Relaxed structures from a DFT study of Al(CH3CH(CH2)CH3)3 adsorbed on Al-terminated θ-CuAl2(001) precovered with 1.6 CH3CH(CH2)CH3 per nm²

They can include metastable forms and reference structures, such as a clean host or a free molecule. Learned potentials proposed many of the starting structures, and made any amorphous part.

A slab (Al81C24Cu30H54), relaxed in rev-vdW-DF2 with the first 60 atoms held:
189
Lattice="13.5152 0 0 0 13.5152 0 0 0 30" pbc="T T F"
Al 2.275 0.068 6
Al 5.474 0.428 6
Al 13.447 2.275 6
Al 3.131 2.635 6
Al 7.681 2.771 6
Al 10.88 3.131 6
Al 5.338 4.978 6
Al 8.537 5.338 6
Al 13.087 5.474 6
Al 2.771 5.834 6
Al 10.744 7.681 6
Al 0.428 8.041 6
Al 4.978 8.177 6
Al 8.177 8.537 6
Al 2.635 10.384 6
Al 5.834 10.744 6
Al 10.384 10.88 6
Al 0.068 11.24 6
Al 8.041 13.087 6
Al 11.24 13.447 6
Cu 0 0 7.218
Cu 9.461 1.352 7.218
Cu 5.406 2.703 7.218
Cu 1.352 4.055 7.218
Cu 10.812 5.406 7.218
Cu 6.758 6.758 7.218
Cu 2.703 8.109 7.218
Cu 12.164 9.461 7.218
Cu 8.109 10.812 7.218
Cu 4.055 12.164 7.218
Al 3.987 0.924 8.435
Al 7.186 1.284 8.435
Al 11.736 1.419 8.435
Al 1.419 1.779 8.435
Al 9.393 3.627 8.435
Al 12.591 3.987 8.435
Al 3.627 4.122 8.435
Al 6.826 4.482 8.435
Al 1.284 6.33 8.435
Al 4.482 6.69 8.435
Al 9.033 6.826 8.435
Al 12.232 7.186 8.435
Al 6.69 9.033 8.435
Al 9.889 9.393 8.435
Al 0.924 9.529 8.435
Al 4.122 9.889 8.435
Al 12.096 11.736 8.435
Al 1.779 12.096 8.435
Al 6.33 12.232 8.435
Al 9.529 12.591 8.435
Cu 0 0 9.653
Cu 9.461 1.352 9.653
Cu 5.406 2.703 9.653
Cu 1.352 4.055 9.653
Cu 10.812 5.406 9.653
Cu 6.758 6.758 9.653
Cu 2.703 8.109 9.653
Cu 12.164 9.461 9.653
Cu 8.109 10.812 9.653
Cu 4.055 12.164 9.653
Al 2.296 0.104 10.814
Al 5.5 0.429 10.772
Al 13.438 2.274 10.805
Al 10.904 3.116 10.789
Al 5.31 4.97 10.777
Al 13.107 5.501 10.792
Al 2.793 5.817 10.79
Al 10.687 7.683 10.782
Al 0.438 8.063 10.849
Al 8.173 8.519 10.777
Al 2.62 10.368 10.804
Al 5.836 10.716 10.818
Al 10.377 10.863 10.847
Al 0.083 11.212 10.798
Al 8.017 13.108 10.781
Al 11.221 13.414 10.795
Al 3.163 2.678 10.904
Al 7.653 2.745 10.885
Al 8.525 5.339 10.859
Al 4.975 8.154 10.853
Cu 9.419 1.347 12.133
Cu 1.38 4.024 12.139
Cu 10.777 5.41 12.111
Cu 6.773 6.751 12.139
Cu 8.102 10.826 12.118
Cu 4.057 12.122 12.114
Cu 13.511 13.488 12.106
Cu 5.404 2.68 12.162
Cu 2.673 8.133 12.184
Cu 12.147 9.45 12.155
Al 1.484 1.702 13.046
Al 9.319 3.637 13.005
Al 4.405 6.435 13
Al 12.258 7.117 13
Al 9.755 9.138 12.994
Al 1.703 11.84 12.955
Al 6.395 12.47 12.975
Al 3.986 0.865 13.081
Al 11.741 1.453 13.065
Al 12.578 3.954 13.08
Al 6.794 4.483 13.07
Al 1.247 6.285 13.053
Al 6.75 9.01 13.13
Al 4.262 9.835 13.054
Al 12.007 11.761 13.053
Al 9.529 12.604 13.085
Al 3.548 3.888 13.547
Al 8.935 6.561 13.541
Al 0.737 9.226 13.501
Al 7.251 1.485 13.585
H 12.188 7.863 15.178
H 0.799 0.536 15.373
H 3.8 10.024 15.436
C 3.464 3.53 15.537
H 9.953 5.335 15.526
C 9.19 6.138 15.504
Al 1.411 10.97 15.5
C 7.389 1.934 15.568
H 2.915 6.248 15.628
H 1.238 8.015 15.58
H 8.356 12.746 15.586
H 8.334 2.499 15.684
H 3.971 2.56 15.693
H 6.673 7.344 15.673
C 0.536 8.867 15.674
H 11.542 10.192 15.736
H 6.582 2.667 15.758
H 2.408 3.367 15.828
H 7.403 4.972 15.834
H 12.666 12.168 15.816
H 5.8 13.077 15.77
H 9.68 7.028 15.948
H 5.033 4.955 15.978
C 12.654 8.339 16.072
H 11.999 0.962 16.195
C 3.248 10.611 16.206
H 3.793 11.575 16.248
C 0.12 12.245 16.346
C 0.528 0.213 16.403
C 4.093 4.597 16.448
C 7.991 5.746 16.374
H 9.459 0.332 16.461
C 11.694 9.436 16.522
C 8.479 13.345 16.51
C 3.169 5.804 16.608
C 7.075 6.943 16.62
H 0.924 9.318 16.62
C 5.983 0.128 16.701
C 7.337 0.839 16.65
H 5.155 0.844 16.825
H 13.398 6.403 16.755
H 10.71 9.008 16.771
C 12.872 1.092 16.855
H 13.142 2.162 16.852
H 2.635 13.423 16.927
H 5.395 9.107 17.005
H 2.225 5.501 17.093
C 12.782 7.237 17.128
H 7.629 7.756 17.12
H 3.631 6.593 17.222
C 1.749 0.449 17.293
H 2.008 1.518 17.338
H 6.22 6.677 17.26
H 11.794 6.835 17.402
H 12.074 9.95 17.42
H 13.423 11.9 17.379
H 8.499 12.635 17.352
H 9.072 4.24 17.533
H 2.941 8.875 17.455
C 3.423 9.869 17.545
H 5.941 12.927 17.537
H 7.473 1.345 17.629
H 5.173 3.195 17.736
C 8.439 5.125 17.703
C 4.454 4.024 17.824
C 4.907 9.627 17.842
H 12.56 0.822 17.878
H 13.259 7.628 18.042
H 5.429 10.587 17.988
H 1.548 0.104 18.322
H 3.552 3.636 18.327
H 7.576 4.815 18.315
H 9.026 5.853 18.288
H 4.9 4.792 18.478
H 1.677 10.744 18.555
C 2.76 10.607 18.71
H 5.048 9.022 18.752
H 3.202 11.609 18.834
H 2.897 10.059 19.655

A slab (Al81C24Cu30H54), relaxed in rev-vdW-DF2 with the first 60 atoms held:
189
Lattice="13.5152 0 0 0 13.5152 0 0 0 30" pbc="T T F"
Al 2.275 0.068 6
Al 5.474 0.428 6
Al 13.447 2.275 6
Al 3.131 2.635 6
Al 7.681 2.771 6
Al 10.88 3.131 6
Al 5.338 4.978 6
Al 8.537 5.338 6
Al 13.087 5.474 6
Al 2.771 5.834 6
Al 10.744 7.681 6
Al 0.428 8.041 6
Al 4.978 8.177 6
Al 8.177 8.537 6
Al 2.635 10.384 6
Al 5.834 10.744 6
Al 10.384 10.88 6
Al 0.068 11.24 6
Al 8.041 13.087 6
Al 11.24 13.447 6
Cu 0 0 7.218
Cu 9.461 1.352 7.218
Cu 5.406 2.703 7.218
Cu 1.352 4.055 7.218
Cu 10.812 5.406 7.218
Cu 6.758 6.758 7.218
Cu 2.703 8.109 7.218
Cu 12.164 9.461 7.218
Cu 8.109 10.812 7.218
Cu 4.055 12.164 7.218
Al 3.987 0.924 8.435
Al 7.186 1.284 8.435
Al 11.736 1.419 8.435
Al 1.419 1.779 8.435
Al 9.393 3.627 8.435
Al 12.591 3.987 8.435
Al 3.627 4.122 8.435
Al 6.826 4.482 8.435
Al 1.284 6.33 8.435
Al 4.482 6.69 8.435
Al 9.033 6.826 8.435
Al 12.232 7.186 8.435
Al 6.69 9.033 8.435
Al 9.889 9.393 8.435
Al 0.924 9.529 8.435
Al 4.122 9.889 8.435
Al 12.096 11.736 8.435
Al 1.779 12.096 8.435
Al 6.33 12.232 8.435
Al 9.529 12.591 8.435
Cu 0 0 9.653
Cu 9.461 1.352 9.653
Cu 5.406 2.703 9.653
Cu 1.352 4.055 9.653
Cu 10.812 5.406 9.653
Cu 6.758 6.758 9.653
Cu 2.703 8.109 9.653
Cu 12.164 9.461 9.653
Cu 8.109 10.812 9.653
Cu 4.055 12.164 9.653
Al 3.09 2.537 10.741
Al 5.543 0.398 10.768
Al 13.396 2.285 10.792
Al 7.686 2.808 10.77
Al 8.523 5.33 10.784
Al 13.072 5.514 10.77
Al 2.782 5.831 10.837
Al 0.403 8.052 10.813
Al 4.984 8.213 10.777
Al 8.238 8.527 10.805
Al 2.592 10.404 10.771
Al 5.821 10.733 10.798
Al 10.389 10.917 10.765
Al 0.061 11.255 10.839
Al 11.22 13.444 10.805
Al 10.858 3.147 10.862
Al 5.362 4.978 10.852
Al 10.807 7.676 10.892
Al 8.122 13.066 10.909
Al 2.225 13.504 10.901
Cu 5.41 2.732 12.123
Cu 1.326 4.079 12.104
Cu 2.66 8.096 12.118
Cu 12.19 9.461 12.142
Cu 8.112 10.834 12.148
Cu 4.012 12.159 12.126
Cu 9.464 1.35 12.16
Cu 10.799 5.429 12.152
Cu 6.761 6.728 12.151
Cu 13.502 13.488 12.158
Al 3.929 0.962 12.995
Al 7.141 1.231 12.992
Al 9.111 3.724 13
Al 3.588 4.131 13.004
Al 0.978 6.424 12.974
Al 4.462 6.698 13.021
Al 9.031 6.925 13.046
Al 6.591 9.061 13.026
Al 1.009 9.766 13.009
Al 11.829 11.81 12.993
Al 11.748 1.483 13.09
Al 1.423 1.807 13.056
Al 12.568 3.987 13.094
Al 9.898 9.442 13.081
Al 4.079 9.884 13.078
Al 6.289 12.268 13.061
Al 6.567 4.531 13.484
Al 1.846 12.317 13.546
Al 11.915 7.291 13.561
Al 9.308 12.672 13.583
H 7.417 2.478 15.134
H 1.358 4.943 15.383
Al 4.565 5.35 15.446
H 10.088 5.457 15.477
H 6.58 7.916 15.511
C 2.097 12.649 15.528
C 8.807 12.865 15.546
H 8.399 0.373 15.636
H 5 1.964 15.601
C 11.993 7.529 15.563
H 3.072 13.163 15.633
H 11.636 13.371 15.621
H 3.178 3.145 15.692
C 6.518 4.358 15.734
H 7.425 4.992 15.708
H 12.341 8.573 15.685
H 0.128 10.72 15.683
H 7.949 12.186 15.717
H 10.843 10.897 15.801
H 12.844 6.897 15.885
H 3.941 7.784 15.922
H 2.642 10.582 15.895
H 1.335 13.369 15.886
C 6.929 2.896 16.044
H 5.096 9.881 15.989
H 0.884 2.587 16.067
H 9.938 7.862 16.137
C 3.178 4.115 16.223
C 5.76 1.982 16.398
C 1.72 4.588 16.372
C 4.73 7.144 16.367
C 2.081 11.392 16.413
C 11.043 0.086 16.525
H 6.116 0.95 16.546
H 10.711 1.135 16.452
C 10.397 5.792 16.483
C 10.803 7.266 16.493
C 6.033 7.963 16.479
C 0.653 10.895 16.639
H 6.059 4.711 16.692
C 10.312 11.19 16.724
C 9.852 12.647 16.653
C 0.817 3.42 16.788
H 8.905 3.398 16.838
H 11.246 5.156 16.792
C 5.732 9.438 16.772
H 6.659 10.034 16.834
H 9.455 10.506 16.848
H 13.274 3.726 16.853
H 2.07 6.663 17.002
C 7.992 2.869 17.149
H 3.565 3.872 17.237
H 9.567 5.603 17.18
H 0.632 9.953 17.21
H 0.073 11.649 17.198
H 5.267 2.306 17.329
H 11.723 0.004 17.389
H 8.266 1.834 17.406
C 1.583 5.745 17.364
H 7.262 6.383 17.409
H 4.363 6.933 17.393
H 0.526 5.984 17.552
C 6.969 7.429 17.569
H 7.891 8.029 17.62
H 11.001 11.029 17.567
H 3.822 11.959 17.606
H 9.36 12.876 17.621
H 5.199 9.535 17.732
H 1.12 3.029 17.775
C 2.778 11.644 17.754
C 11.12 7.703 17.93
H 11.416 8.761 17.97
H 7.612 3.354 18.064
H 2.041 5.478 18.332
H 11.952 7.106 18.337
H 2.259 12.444 18.308
H 2.78 10.739 18.384
H 6.475 7.491 18.553
H 10.252 7.564 18.595

A slab (Al81C24Cu30H54), relaxed in rev-vdW-DF2 with the first 60 atoms held:
189
Lattice="13.5152 0 0 0 13.5152 0 0 0 30" pbc="T T F"
Al 2.275 0.068 6
Al 5.474 0.428 6
Al 13.447 2.275 6
Al 3.131 2.635 6
Al 7.681 2.771 6
Al 10.88 3.131 6
Al 5.338 4.978 6
Al 8.537 5.338 6
Al 13.087 5.474 6
Al 2.771 5.834 6
Al 10.744 7.681 6
Al 0.428 8.041 6
Al 4.978 8.177 6
Al 8.177 8.537 6
Al 2.635 10.384 6
Al 5.834 10.744 6
Al 10.384 10.88 6
Al 0.068 11.24 6
Al 8.041 13.087 6
Al 11.24 13.447 6
Cu 0 0 7.218
Cu 9.461 1.352 7.218
Cu 5.406 2.703 7.218
Cu 1.352 4.055 7.218
Cu 10.812 5.406 7.218
Cu 6.758 6.758 7.218
Cu 2.703 8.109 7.218
Cu 12.164 9.461 7.218
Cu 8.109 10.812 7.218
Cu 4.055 12.164 7.218
Al 3.987 0.924 8.435
Al 7.186 1.284 8.435
Al 11.736 1.419 8.435
Al 1.419 1.779 8.435
Al 9.393 3.627 8.435
Al 12.591 3.987 8.435
Al 3.627 4.122 8.435
Al 6.826 4.482 8.435
Al 1.284 6.33 8.435
Al 4.482 6.69 8.435
Al 9.033 6.826 8.435
Al 12.232 7.186 8.435
Al 6.69 9.033 8.435
Al 9.889 9.393 8.435
Al 0.924 9.529 8.435
Al 4.122 9.889 8.435
Al 12.096 11.736 8.435
Al 1.779 12.096 8.435
Al 6.33 12.232 8.435
Al 9.529 12.591 8.435
Cu 0 0 9.653
Cu 9.461 1.352 9.653
Cu 5.406 2.703 9.653
Cu 1.352 4.055 9.653
Cu 10.812 5.406 9.653
Cu 6.758 6.758 9.653
Cu 2.703 8.109 9.653
Cu 12.164 9.461 9.653
Cu 8.109 10.812 9.653
Cu 4.055 12.164 9.653
Al 2.289 0.097 10.809
Al 5.495 0.443 10.78
Al 13.43 2.305 10.801
Al 3.132 2.63 10.821
Al 10.91 3.138 10.77
Al 5.327 4.978 10.809
Al 8.54 5.306 10.822
Al 2.792 5.825 10.801
Al 10.713 7.708 10.781
Al 0.402 7.993 10.785
Al 5 8.214 10.802
Al 8.203 8.554 10.783
Al 2.618 10.397 10.807
Al 0.072 11.235 10.803
Al 8.016 13.113 10.765
Al 11.225 13.424 10.822
Al 7.673 2.728 10.896
Al 13.073 5.428 10.889
Al 5.851 10.765 10.858
Al 10.361 10.852 10.892
Cu 13.511 0.027 12.125
Cu 9.438 1.366 12.13
Cu 1.325 4.06 12.142
Cu 10.828 5.431 12.135
Cu 6.772 6.762 12.114
Cu 2.715 8.126 12.115
Cu 12.112 9.479 12.14
Cu 8.117 10.831 12.145
Cu 4.072 12.17 12.139
Cu 5.446 2.692 12.157
Al 11.788 1.658 12.982
Al 6.929 4.49 13.044
Al 1.253 6.376 13.049
Al 9.103 7.075 12.983
Al 12.273 7.22 13.047
Al 1.758 12.043 13.049
Al 6.43 12.543 12.979
Al 3.956 0.949 13.081
Al 1.458 1.785 13.089
Al 9.437 3.651 13.076
Al 3.635 4.155 13.091
Al 4.481 6.649 13.071
Al 6.715 9.035 13.105
Al 0.908 9.556 13.063
Al 4.213 9.867 13.07
Al 12.053 11.79 13.075
Al 9.55 12.635 13.062
Al 12.631 4.221 13.504
Al 9.934 9.634 13.544
Al 7.299 1.537 13.618
H 0.61 2.56 15.222
H 11.376 7.563 15.45
C 12.91 4.354 15.501
C 9.929 9.949 15.539
C 7.459 1.998 15.599
H 8.494 2.367 15.739
H 13.476 5.276 15.718
H 9.723 11.023 15.695
H 7.944 12.706 15.665
H 5.468 13.475 15.714
H 6.808 2.879 15.756
H 2.934 12.937 15.79
H 9.038 9.413 15.926
H 12.067 9.956 15.876
H 1.187 12.575 15.914
H 11.862 1.857 16.03
H 11.922 4.477 15.983
C 0.127 3.123 16.068
H 3.6 10.525 16.149
H 1.88 10.051 16.209
C 11.158 9.546 16.366
H 1.98 4.187 16.497
C 11.317 8.027 16.452
C 2.096 12.816 16.497
H 9.158 0.07 16.636
C 8.102 13.265 16.606
C 5.693 0.494 16.655
C 7.154 0.948 16.683
H 5.004 1.353 16.727
C 12.669 2.145 16.726
C 2.73 10.404 16.82
H 1.928 0.282 16.974
H 13.179 1.219 17.045
C 1.273 3.51 17.004
H 10.449 7.574 16.96
H 12.227 7.741 17.003
H 1.837 2.626 17.344
H 7.938 12.56 17.436
H 2.972 9.614 17.547
C 2.374 11.718 17.525
H 5.469 13.321 17.487
H 12.199 2.608 17.608
H 7.323 1.433 17.667
H 11.044 11.243 17.739
C 11.081 10.143 17.777
H 0.885 4.034 17.894
H 0.293 11.245 17.864
H 3.257 12.026 18.115
H 10.168 9.795 18.288
H 11.947 9.849 18.392
C 1.172 11.551 18.467
H 11.23 0.187 18.702
H 3.323 0.784 18.721
H 1.345 10.685 19.142
H 3.408 3.174 19.421
H 1.237 1.95 19.626
Al 0.574 13.024 19.654
C 11.165 0.216 19.809
H 8.98 0.372 19.758
C 3.203 1.029 19.793
H 4.951 2.35 19.759
H 10.592 2.328 19.802
H 9.59 12.215 19.84
H 12.344 2.063 19.983
C 3.881 2.384 20.024
C 1.7 1.072 20.12
C 9.763 13.243 20.191
C 11.352 1.67 20.253
H 11.973 11.764 20.259
H 4.98 13.39 20.348
H 3.466 12.46 20.426
C 12.265 12.82 20.405
C 3.91 13.454 20.602
H 3.804 2.679 21.083
H 1.568 1.273 21.203
H 11.254 1.746 21.348
H 9.643 13.25 21.287
H 12.28 12.975 21.502
H 3.834 0.152 21.681

A slab (Al81C24Cu30H54), relaxed in rev-vdW-DF2 with the first 60 atoms held:
189
Lattice="13.5152 0 0 0 13.5152 0 0 0 35" pbc="T T F"
Al 2.275 0.068 6
Al 5.474 0.428 6
Al 13.447 2.275 6
Al 3.131 2.635 6
Al 7.681 2.771 6
Al 10.88 3.131 6
Al 5.338 4.978 6
Al 8.537 5.338 6
Al 13.087 5.474 6
Al 2.771 5.834 6
Al 10.744 7.681 6
Al 0.428 8.041 6
Al 4.978 8.177 6
Al 8.177 8.537 6
Al 2.635 10.384 6
Al 5.834 10.744 6
Al 10.384 10.88 6
Al 0.068 11.24 6
Al 8.041 13.087 6
Al 11.24 13.447 6
Cu 0 0 7.218
Cu 9.461 1.352 7.218
Cu 5.406 2.703 7.218
Cu 1.352 4.055 7.218
Cu 10.812 5.406 7.218
Cu 6.758 6.758 7.218
Cu 2.703 8.109 7.218
Cu 12.164 9.461 7.218
Cu 8.109 10.812 7.218
Cu 4.055 12.164 7.218
Al 3.987 0.924 8.435
Al 7.186 1.284 8.435
Al 11.736 1.419 8.435
Al 1.419 1.779 8.435
Al 9.393 3.627 8.435
Al 12.591 3.987 8.435
Al 3.627 4.122 8.435
Al 6.826 4.482 8.435
Al 1.284 6.33 8.435
Al 4.482 6.69 8.435
Al 9.033 6.826 8.435
Al 12.232 7.186 8.435
Al 6.69 9.033 8.435
Al 9.889 9.393 8.435
Al 0.924 9.529 8.435
Al 4.122 9.889 8.435
Al 12.096 11.736 8.435
Al 1.779 12.096 8.435
Al 6.33 12.232 8.435
Al 9.529 12.591 8.435
Cu 0 0 9.653
Cu 9.461 1.352 9.653
Cu 5.406 2.703 9.653
Cu 1.352 4.055 9.653
Cu 10.812 5.406 9.653
Cu 6.758 6.758 9.653
Cu 2.703 8.109 9.653
Cu 12.164 9.461 9.653
Cu 8.109 10.812 9.653
Cu 4.055 12.164 9.653
Al 2.283 0.089 10.811
Al 5.504 0.439 10.782
Al 13.428 2.304 10.787
Al 3.125 2.625 10.823
Al 10.905 3.139 10.775
Al 5.322 4.982 10.8
Al 8.537 5.301 10.824
Al 2.788 5.828 10.804
Al 10.716 7.706 10.774
Al 0.398 7.985 10.789
Al 5 8.211 10.8
Al 8.206 8.551 10.78
Al 2.622 10.4 10.814
Al 0.079 11.24 10.807
Al 8.026 13.109 10.763
Al 11.221 13.424 10.822
Al 7.667 2.722 10.898
Al 13.065 5.417 10.9
Al 5.854 10.759 10.856
Al 10.361 10.851 10.891
Cu 13.507 0.019 12.122
Cu 9.445 1.369 12.137
Cu 1.325 4.06 12.147
Cu 10.822 5.417 12.137
Cu 6.784 6.763 12.113
Cu 2.713 8.122 12.118
Cu 12.128 9.483 12.136
Cu 8.124 10.816 12.143
Cu 4.086 12.166 12.136
Cu 5.429 2.684 12.151
Al 11.811 1.676 12.975
Al 6.896 4.491 13.044
Al 1.227 6.384 13.038
Al 9.12 7.088 12.988
Al 6.446 12.531 12.97
Al 3.935 0.94 13.071
Al 1.433 1.785 13.097
Al 9.402 3.658 13.069
Al 3.642 4.17 13.08
Al 4.491 6.658 13.071
Al 12.239 7.22 13.058
Al 6.724 9.028 13.109
Al 0.928 9.584 13.054
Al 4.22 9.861 13.069
Al 12.032 11.797 13.059
Al 1.783 12.079 13.088
Al 9.529 12.637 13.075
Al 12.648 4.237 13.55
Al 7.278 1.536 13.606
Al 9.967 9.64 13.558
C 12.915 4.456 15.545
C 10.036 10.028 15.542
H 12.054 10.825 15.504
H 5.245 0.05 15.604
C 7.354 2.002 15.587
H 10.81 2.652 15.649
H 12.217 8.316 15.555
H 6.754 2.925 15.696
H 0.409 4.894 15.664
H 9.399 10.917 15.695
H 7.679 12.688 15.723
H 8.399 2.303 15.791
H 13.295 2.334 15.789
H 12.207 5.207 15.943
H 9.513 9.193 16.047
C 11.405 10.244 16.203
C 12.815 3.158 16.365
C 5.432 0.616 16.536
H 4.792 1.513 16.52
C 12.112 8.916 16.477
C 11.356 2.765 16.602
C 6.911 0.987 16.658
C 7.797 13.256 16.665
H 8.861 0.01 16.762
H 13.121 9.068 16.889
H 11.274 1.811 17.148
H 10.84 3.543 17.189
H 11.534 8.312 17.197
H 10.863 12.063 17.278
H 5.105 13.494 17.373
H 1.114 3.501 17.534
C 11.298 11.074 17.487
H 7.539 12.577 17.493
H 7.038 1.48 17.644
C 0.05 3.27 17.697
H 12.285 11.224 17.953
H 10.646 10.57 18.221
H 13.504 2.331 18.272
H 13.136 4.075 18.316
H 2.323 1.572 19.92
H 6.12 13.127 19.861
H 7.741 0.332 20.016
H 4.084 1.819 20.016
C 6.808 0.114 20.559
C 3.208 1.438 20.562
H 3.355 0.352 20.701
H 6.353 1.076 20.842
H 7.591 11.847 21.436
H 2.868 3.22 21.691
H 5.108 11.853 21.79
C 7.08 12.763 21.791
C 3.028 2.146 21.907
H 0.868 1.821 22.016
H 8.994 0.21 22.255
H 5.153 2.422 22.268
C 5.786 12.348 22.516
C 1.772 1.635 22.616
C 8.041 13.473 22.748
H 1.83 0.545 22.789
C 4.28 2.009 22.803
H 7.6 0.904 23.111
H 6.026 11.561 23.255
Al 4.685 0.181 23.478
H 1.637 2.117 23.596
H 8.269 12.849 23.625
H 4.144 2.652 23.694
H 2.834 12.718 24.905
C 3.838 13.109 25.169
H 4.794 11.18 25.352
H 6.581 12.905 25.617
H 3.631 0.478 25.804
C 4.595 12.057 25.998
C 5.944 12.606 26.467
H 2.812 11.143 26.87
H 6.506 11.864 27.055
H 5.797 13.495 27.103
C 3.773 11.568 27.195
H 4.309 10.797 27.769
H 3.553 12.406 27.877

A slab (Al81C24Cu30H54), relaxed in rev-vdW-DF2 with the first 60 atoms held:
189
Lattice="13.5152 0 0 0 13.5152 0 0 0 35" pbc="T T F"
Al 2.275 0.068 6
Al 5.474 0.428 6
Al 13.447 2.275 6
Al 3.131 2.635 6
Al 7.681 2.771 6
Al 10.88 3.131 6
Al 5.338 4.978 6
Al 8.537 5.338 6
Al 13.087 5.474 6
Al 2.771 5.834 6
Al 10.744 7.681 6
Al 0.428 8.041 6
Al 4.978 8.177 6
Al 8.177 8.537 6
Al 2.635 10.384 6
Al 5.834 10.744 6
Al 10.384 10.88 6
Al 0.068 11.24 6
Al 8.041 13.087 6
Al 11.24 13.447 6
Cu 0 0 7.218
Cu 9.461 1.352 7.218
Cu 5.406 2.703 7.218
Cu 1.352 4.055 7.218
Cu 10.812 5.406 7.218
Cu 6.758 6.758 7.218
Cu 2.703 8.109 7.218
Cu 12.164 9.461 7.218
Cu 8.109 10.812 7.218
Cu 4.055 12.164 7.218
Al 3.987 0.924 8.435
Al 7.186 1.284 8.435
Al 11.736 1.419 8.435
Al 1.419 1.779 8.435
Al 9.393 3.627 8.435
Al 12.591 3.987 8.435
Al 3.627 4.122 8.435
Al 6.826 4.482 8.435
Al 1.284 6.33 8.435
Al 4.482 6.69 8.435
Al 9.033 6.826 8.435
Al 12.232 7.186 8.435
Al 6.69 9.033 8.435
Al 9.889 9.393 8.435
Al 0.924 9.529 8.435
Al 4.122 9.889 8.435
Al 12.096 11.736 8.435
Al 1.779 12.096 8.435
Al 6.33 12.232 8.435
Al 9.529 12.591 8.435
Cu 0 0 9.653
Cu 9.461 1.352 9.653
Cu 5.406 2.703 9.653
Cu 1.352 4.055 9.653
Cu 10.812 5.406 9.653
Cu 6.758 6.758 9.653
Cu 2.703 8.109 9.653
Cu 12.164 9.461 9.653
Cu 8.109 10.812 9.653
Cu 4.055 12.164 9.653
Al 5.503 0.429 10.778
Al 13.424 2.281 10.804
Al 3.125 2.576 10.792
Al 10.891 3.123 10.801
Al 5.311 4.991 10.794
Al 8.527 5.306 10.816
Al 13.09 5.514 10.809
Al 2.779 5.843 10.818
Al 10.725 7.712 10.772
Al 4.988 8.223 10.801
Al 8.205 8.555 10.783
Al 2.623 10.409 10.784
Al 0.103 11.246 10.772
Al 8.02 13.108 10.782
Al 11.221 13.39 10.789
Al 2.275 0.007 10.903
Al 7.668 2.728 10.892
Al 0.42 8.063 10.855
Al 5.844 10.769 10.864
Al 10.368 10.829 10.901
Cu 9.431 1.359 12.14
Cu 5.435 2.704 12.131
Cu 1.345 4.069 12.123
Cu 10.801 5.426 12.114
Cu 6.776 6.781 12.113
Cu 2.681 8.127 12.133
Cu 12.155 9.476 12.143
Cu 0.05 13.509 12.14
Cu 8.122 10.812 12.154
Cu 4.051 12.161 12.155
Al 1.522 1.794 13.035
Al 6.879 4.513 13.049
Al 9.126 7.101 12.963
Al 1.007 9.818 12.99
Al 12.083 11.782 13.047
Al 6.423 12.498 13.004
Al 4.027 0.943 13.082
Al 11.748 1.421 13.073
Al 9.37 3.665 13.067
Al 12.555 3.937 13.071
Al 3.65 4.18 13.055
Al 1.187 6.362 13.076
Al 4.484 6.685 13.084
Al 12.206 7.208 13.106
Al 6.657 9.052 13.091
Al 4.153 9.877 13.08
Al 9.57 12.612 13.055
Al 7.253 1.524 13.558
Al 9.979 9.655 13.554
Al 1.893 12.35 13.59
C 7.293 1.958 15.534
H 9.354 2.631 15.529
C 10.233 9.876 15.549
H 4.497 12.243 15.536
H 9.341 0.109 15.584
C 1.681 12.696 15.583
H 1.672 0.277 15.725
H 6.715 2.893 15.655
H 10.807 7.793 15.748
H 8.291 7.899 15.69
H 2.985 10.143 15.655
H 11.191 10.415 15.673
H 0.642 12.36 15.774
H 6.703 1.171 16.044
H 9.451 10.544 15.958
C 8.661 2.092 16.218
C 10.272 8.562 16.35
H 4.097 0.159 16.52
C 9.277 0.722 16.501
C 4.055 12.572 16.493
C 8.863 8.034 16.624
C 2.576 10.535 16.606
C 2.618 12.064 16.628
H 1.546 10.155 16.699
H 10.295 0.808 16.913
H 8.887 7.063 17.145
H 8.659 0.164 17.225
H 8.205 3.939 17.288
H 8.304 8.747 17.254
H 4.695 12.19 17.305
H 3.177 10.105 17.422
C 8.581 2.926 17.501
H 12.085 9.049 17.469
H 2.255 12.38 17.628
C 11.051 8.722 17.661
H 9.567 3.021 17.982
H 7.892 2.457 18.222
H 11.09 7.775 18.224
H 10.572 9.48 18.303
H 13.303 6.92 19.569
H 1.321 6.14 20.014
H 1.138 7.901 20.19
C 0.612 6.939 20.298
H 3.851 6.718 20.637
H 4.679 5.188 20.928
H 2.571 3.058 20.986
H 12.04 5.327 21.162
H 2.574 1.314 21.318
H 6.149 7.159 21.336
C 4.271 6.08 21.437
H 0.064 4.557 21.601
C 2.311 2.295 21.743
C 0.1 6.737 21.726
C 12.898 5.39 21.849
H 1.219 2.32 21.885
H 12.864 7.528 21.921
H 4.905 3.215 22.103
C 5.428 6.846 22.116
H 4.362 8.759 22.11
H 4.856 1.478 22.481
H 6.592 5.066 22.622
Al 2.739 5.577 22.608
H 1.658 7.892 22.695
C 4.565 2.476 22.845
C 1.236 6.872 22.764
C 4.926 8.118 22.805
H 12.529 5.222 22.872
C 3.052 2.561 23.056
C 6.188 5.965 23.109
H 5.758 8.708 23.217
H 7.028 6.512 23.565
H 4.253 7.872 23.648
C 2.619 3.904 23.674
H 2.776 1.749 23.757
H 5.112 2.667 23.781
H 0.803 6.789 23.778
H 5.528 5.628 23.927
H 1.562 3.831 23.993
H 3.186 4.07 24.614
